Relaxed point defects in AlPO4 (P2/c)

Each is one defect in a periodic cell, named by the atoms that it adds and removes. Nearby atoms may have rearranged, and its site needn't be the most stable one. Unless it was free, the lattice is the bulk crystal's, which may come from another functional.

One interstitial Cl atom (Al12ClO48P12, charge -1), loosely relaxed in r2SCAN:
73
Lattice="0 9.7446 0 0.0296 4.8723 -8.7395 -10.8801 0 0.0121" pbc="T T T"
O -8.47 7.198 -8.678
P -9.133 13.358 -8.688
O -2.065 7.714 -8.558
Al -3.547 13.523 -8.582
O -2.851 5.354 -8.49
Al -3.702 8.456 -8.428
Cl -5.904 9.281 -8.283
O -3.108 10.125 -8.329
O -0.532 5.982 -7.764
O -0.763 10.798 -7.777
O -6.355 11.944 -7.753
O -6.116 5.982 -7.452
O -9.454 9.061 -7.423
O -9.589 13.692 -7.264
O -4.316 13.208 -7.062
O -4.23 7.572 -6.973
Al -10.734 9.9 -6.602
P -5.495 12.352 -6.596
Al -10.753 4.994 -6.511
P -5.443 6.853 -6.394
O -4.905 11.138 -5.866
O -1.188 4.111 -5.805
O -6.514 7.789 -5.835
O -0.878 8.774 -5.765
O -6.354 3.422 -5.65
O -9.912 5.969 -5.354
O -10.009 10.97 -5.428
O -4.913 5.985 -5.258
O -2.275 11.871 -4.811
O -3.083 9.253 -4.671
O -2.158 6.968 -4.638
P -1.786 8.448 -4.591
O -7.806 10.113 -4.622
Al -3.705 10.871 -4.643
P -1.812 3.55 -4.535
Al -7.227 8.483 -4.421
P -9.017 10.981 -4.269
Al -7.156 3.714 -4.164
Al -3.567 6.029 -4.162
O -3.012 4.385 -4.092
O -7.839 5.299 -4.131
P -9.107 6.139 -4.071
O -8.539 2.656 -4.014
O -8.671 7.598 -3.944
O -0.777 3.556 -3.418
O -5.928 8.47 -3.269
O -1.065 8.751 -3.284
O -4.491 11.193 -3.154
O -9.693 10.472 -3.008
O -5.952 3.487 -2.941
O -9.98 5.759 -2.889
O -4.184 6.734 -2.702
P -5.23 2.365 -2.196
Al -0.191 4.614 -2.163
P -5.34 7.589 -2.172
Al -0.124 9.708 -2.179
O -6.444 6.678 -1.68
O -6.269 1.515 -1.484
O -1.183 1.13 -1.432
O -1.457 5.554 -1.425
O -4.205 2.96 -1.267
O -4.778 8.502 -1.09
O -10.392 3.562 -0.947
O -10.316 8.727 -0.92
O -8.246 4.696 -0.813
O -7.978 9.377 -0.327
Al -7.255 6.102 -0.237
O -2.297 7.516 -0.163
Al -7.215 1.172 -0.087
P -9.131 3.699 -0.095
P -1.923 6.047 -0.054
P -1.684 1.404 -0.011
O -8.771 7.034 -0.02

One interstitial Cl atom (Al12ClO48P12, charge +1), loosely relaxed in r2SCAN:
73
Lattice="0 9.7446 0 0.0296 4.8723 -8.7395 -10.8801 0 0.0121" pbc="T T T"
Al -3.594 8.538 -8.597
Al -3.716 13.435 -8.645
O -7.732 14.127 -8.643
O -2.996 5.258 -8.478
O -8.565 7.075 -8.484
P -9.034 13.376 -8.461
O -2.809 10.126 -8.414
O -0.551 11.309 -8.239
O -8.724 11.82 -8.241
O -0.765 6.103 -7.723
O -5.922 6.196 -7.626
O -6.056 11.031 -7.646
O -9.48 9.201 -7.485
Al -10.096 10.814 -7.258
O -4.362 12.803 -7.152
O -9.786 13.76 -7.209
O -4.305 8.027 -7.09
Al -0.115 5.077 -6.495
P -5.407 7.127 -6.536
Cl -1.588 9.298 -6.543
P -5.441 11.908 -6.546
O -6.561 8 -6.049
O -1.421 4.109 -5.876
O -6.542 12.781 -5.944
O -10.038 11.201 -5.589
O -4.836 10.988 -5.489
O -4.872 6.255 -5.411
O -10.161 5.969 -5.272
O -0.78 8.762 -5.155
O -7.936 10.153 -4.75
O -2.296 11.855 -4.68
O -7.851 5.258 -4.597
Al -7.303 8.544 -4.576
Al -7.234 3.638 -4.456
P -1.906 3.567 -4.532
O -2.325 6.918 -4.436
P -9.124 11.036 -4.368
P -9.076 6.095 -4.211
Al -3.645 10.864 -4.212
O -3.135 4.355 -4.052
Al -3.767 5.974 -4.109
O -8.653 7.55 -4.102
P -1.821 8.282 -4.053
O -8.609 2.668 -3.979
O -2.972 9.264 -3.924
O -0.758 3.659 -3.534
O -6.066 8.47 -3.345
O -6.011 3.511 -3.235
O -9.886 10.44 -3.202
O -9.646 5.641 -2.869
O -0.897 8.229 -2.865
O -4.342 1.707 -2.73
O -4.517 6.603 -2.663
Al -0.041 4.607 -2.29
P -5.433 2.604 -2.156
P -5.569 7.611 -2.193
Al -10.851 9.51 -2.119
O -1.383 5.558 -1.67
O -6.535 1.704 -1.585
O -6.754 6.833 -1.612
O -1.162 10.511 -1.392
O -4.855 3.517 -1.075
O -4.994 8.528 -1.122
O -10.157 3.636 -1.045
O -9.902 8.637 -0.961
O -2.496 7.53 -0.563
O -7.827 4.457 -0.53
P -1.818 6.2 -0.367
O -2.287 2.674 -0.346
Al -7.265 6.059 -0.166
Al -7.199 1.181 -0.067
P -1.82 1.252 -0.113
P -9.025 3.633 -0.028

One interstitial Cl atom (Al12ClO48P12, charge +3), loosely relaxed in r2SCAN:
73
Lattice="0 9.7446 0 0.0296 4.8723 -8.7395 -10.8801 0 0.0121" pbc="T T T"
O -3.066 5.313 -8.689
P -1.888 10.944 -8.733
P -9.06 8.494 -8.619
P -8.962 13.381 -8.604
Al -3.667 13.392 -8.629
Al -3.653 8.547 -8.548
O -8.463 7.114 -8.423
O -8.493 11.979 -8.322
O -3.068 10.136 -8.179
O -0.721 10.931 -7.76
O -0.902 6.069 -7.715
O -5.971 11.045 -7.732
O -5.956 6.113 -7.622
O -9.678 4.179 -7.389
O -9.541 9.039 -7.283
O -4.154 7.77 -7.106
O -4.311 12.832 -7.112
Al -0.019 5.095 -6.598
P -5.433 11.926 -6.603
P -5.356 7.007 -6.548
Al -10.81 9.978 -6.526
O -6.41 8.023 -6.087
O -6.546 12.818 -6.047
O -1.115 8.897 -5.831
O -0.987 4.155 -5.552
O -9.953 6.251 -5.64
O -4.913 10.992 -5.505
O -4.886 6.144 -5.39
O -10.099 10.958 -5.291
O -2.307 11.912 -4.878
O -7.783 5.317 -4.656
P -8.838 6.358 -4.662
O -2.219 7.005 -4.652
O -7.746 10.317 -4.674
Al -7.003 8.76 -4.631
Al -7.169 3.634 -4.53
P -1.751 8.444 -4.528
P -1.824 3.538 -4.447
O -8.451 7.73 -4.265
Al -3.636 10.911 -4.322
Al -3.624 6.051 -4.189
P -9.007 11.076 -4.242
O -8.631 2.799 -4.072
O -3.003 4.429 -4.081
O -2.927 9.329 -4.126
O -0.676 8.491 -3.41
O -5.957 3.556 -3.299
O -5.892 8.475 -3.346
O -0.933 3.36 -3.202
Cl -10.234 5.945 -2.951
O -9.532 10.52 -2.916
O -4.223 1.812 -2.807
O -4.316 6.63 -2.701
P -5.357 2.656 -2.224
P -5.438 7.548 -2.222
Al -10.781 9.535 -2.245
O -6.437 1.738 -1.665
O -6.618 6.693 -1.742
O -9.629 6.442 -1.643
Al -0.954 3.701 -1.514
O -1.07 10.545 -1.437
O -1.495 5.351 -1.297
O -4.804 3.552 -1.112
O -4.936 8.419 -1.081
O -10.059 8.457 -1.018
O -10.258 3.516 -0.859
O -2.181 2.752 -0.463
O -8.014 4.539 -0.488
O -2.315 7.507 -0.283
O -7.847 9.38 -0.322
Al -7.154 1.227 -0.171
P -1.828 1.214 -0.188
Al -7.23 6.087 -0.223

One interstitial Cl atom (Al12ClO48P12, atomic moments summing to 0.9 μB), loosely relaxed in r2SCAN:
73
Lattice="0 9.7446 0 0.0296 4.8723 -8.7395 -10.8801 0 0.0121" pbc="T T T"
P -9.171 13.346 -8.674
O -8.493 7.149 -8.645
O -1.978 7.699 -8.559
Al -3.541 13.533 -8.586
O -2.838 5.368 -8.47
Al -3.573 8.414 -8.489
O -3.166 10.119 -8.396
Cl -6.144 9.199 -8.279
O -0.49 5.946 -7.766
O -0.814 10.762 -7.785
O -6.354 11.936 -7.719
O -6.101 6.006 -7.47
O -9.462 9.06 -7.412
O -9.6 13.66 -7.244
O -4.299 13.193 -7.067
O -4.351 7.77 -7.043
Al -10.758 9.914 -6.595
P -5.468 12.345 -6.575
Al -10.755 4.966 -6.479
P -5.464 6.903 -6.418
O -4.888 11.108 -5.877
O -1.214 4.094 -5.808
O -6.556 7.779 -5.824
O -0.885 8.774 -5.77
O -6.304 3.426 -5.624
O -10.012 10.982 -5.44
O -9.914 5.942 -5.322
O -4.816 6.06 -5.343
O -2.278 11.856 -4.782
O -2.129 6.953 -4.645
P -1.776 8.437 -4.586
O -3.083 9.23 -4.649
O -7.8 10.142 -4.63
Al -3.703 10.849 -4.627
P -1.827 3.541 -4.529
Al -7.243 8.508 -4.408
P -9.018 11.005 -4.282
Al -7.155 3.726 -4.167
Al -3.543 6.034 -4.165
O -3.03 4.376 -4.087
O -7.798 5.331 -4.138
P -9.084 6.149 -4.064
O -8.553 2.687 -4.037
O -8.685 7.618 -3.946
O -0.778 3.57 -3.422
O -5.934 8.477 -3.269
O -1.046 8.734 -3.287
O -4.515 11.2 -3.153
O -9.683 10.492 -3.015
O -5.981 3.495 -2.912
O -9.913 5.759 -2.85
O -4.192 6.736 -2.716
P -5.258 2.359 -2.194
Al -0.186 4.643 -2.194
P -5.332 7.602 -2.178
Al -0.106 9.702 -2.201
O -6.433 6.686 -1.666
O -6.299 1.511 -1.482
O -1.166 1.113 -1.436
O -1.469 5.542 -1.442
O -4.244 2.959 -1.247
O -4.774 8.515 -1.094
O -10.299 3.634 -0.988
O -10.333 8.733 -0.914
O -8.098 4.631 -0.735
O -7.981 9.323 -0.306
Al -7.282 6.229 -0.226
O -2.31 7.511 -0.184
Al -7.223 1.119 -0.088
P -1.952 6.042 -0.08
P -1.637 1.368 -0.008
P -9.118 3.654 -0.043
O -8.84 7.003 -0.026

One interstitial Cl atom (Al12ClO48P12, charge +2, atomic moments summing to 0.9 μB), loosely relaxed in r2SCAN:
73
Lattice="0 9.7446 0 0.0296 4.8723 -8.7395 -10.8801 0 0.0121" pbc="T T T"
O -7.73 14.161 -8.688
Al -3.621 8.542 -8.62
Al -3.715 13.439 -8.643
O -3.017 5.275 -8.491
P -9.019 13.402 -8.486
O -8.568 7.085 -8.431
O -2.819 10.138 -8.385
O -8.698 11.839 -8.272
O -0.596 11.276 -8.085
O -0.777 6.069 -7.702
O -5.893 6.233 -7.665
O -6.027 11.026 -7.667
O -9.499 9.237 -7.488
Al -9.986 10.892 -7.262
O -9.754 13.751 -7.211
O -4.27 8.029 -7.079
O -4.343 12.804 -7.147
Cl -1.713 9.351 -6.552
P -5.438 11.913 -6.56
Al -0.095 5.047 -6.484
P -5.397 7.129 -6.539
O -6.538 8.008 -6.05
O -6.553 12.781 -5.98
O -1.373 4.04 -5.862
O -10.022 11.198 -5.577
O -4.845 11 -5.488
O -4.864 6.234 -5.432
O -10.18 5.982 -5.266
O -0.963 8.562 -5.343
O -7.913 10.162 -4.733
O -2.262 11.786 -4.665
O -7.853 5.274 -4.636
Al -7.291 8.546 -4.574
P -1.893 3.515 -4.526
Al -7.227 3.658 -4.488
P -9.096 11.053 -4.357
O -2.362 6.847 -4.307
P -9.073 6.103 -4.221
Al -3.679 10.876 -4.198
O -3.154 4.279 -4.096
Al -3.828 5.878 -4.093
O -8.655 7.56 -4.112
O -8.589 2.689 -3.981
P -1.908 8.238 -4.021
O -3.02 9.247 -3.946
O -0.79 3.638 -3.487
O -6.032 8.454 -3.365
O -5.981 3.548 -3.279
O -9.874 10.471 -3.196
O -0.857 8.311 -2.963
O -9.632 5.633 -2.879
O -4.349 1.724 -2.712
O -4.542 6.543 -2.65
Al -0.011 4.592 -2.282
P -5.446 2.641 -2.176
P -5.569 7.591 -2.203
Al -10.844 9.564 -2.113
O -6.564 1.767 -1.606
O -1.309 5.578 -1.6
O -6.778 6.846 -1.632
O -1.181 0.794 -1.39
O -4.863 3.562 -1.099
O -4.97 8.494 -1.136
O -10.146 3.618 -1.035
O -9.931 8.646 -0.959
O -7.822 4.454 -0.515
O -2.451 7.548 -0.535
O -2.263 2.702 -0.272
P -1.793 6.212 -0.32
Al -7.239 6.051 -0.186
Al -7.201 1.22 -0.081
P -1.826 1.254 -0.093
P -9.024 3.637 -0.009
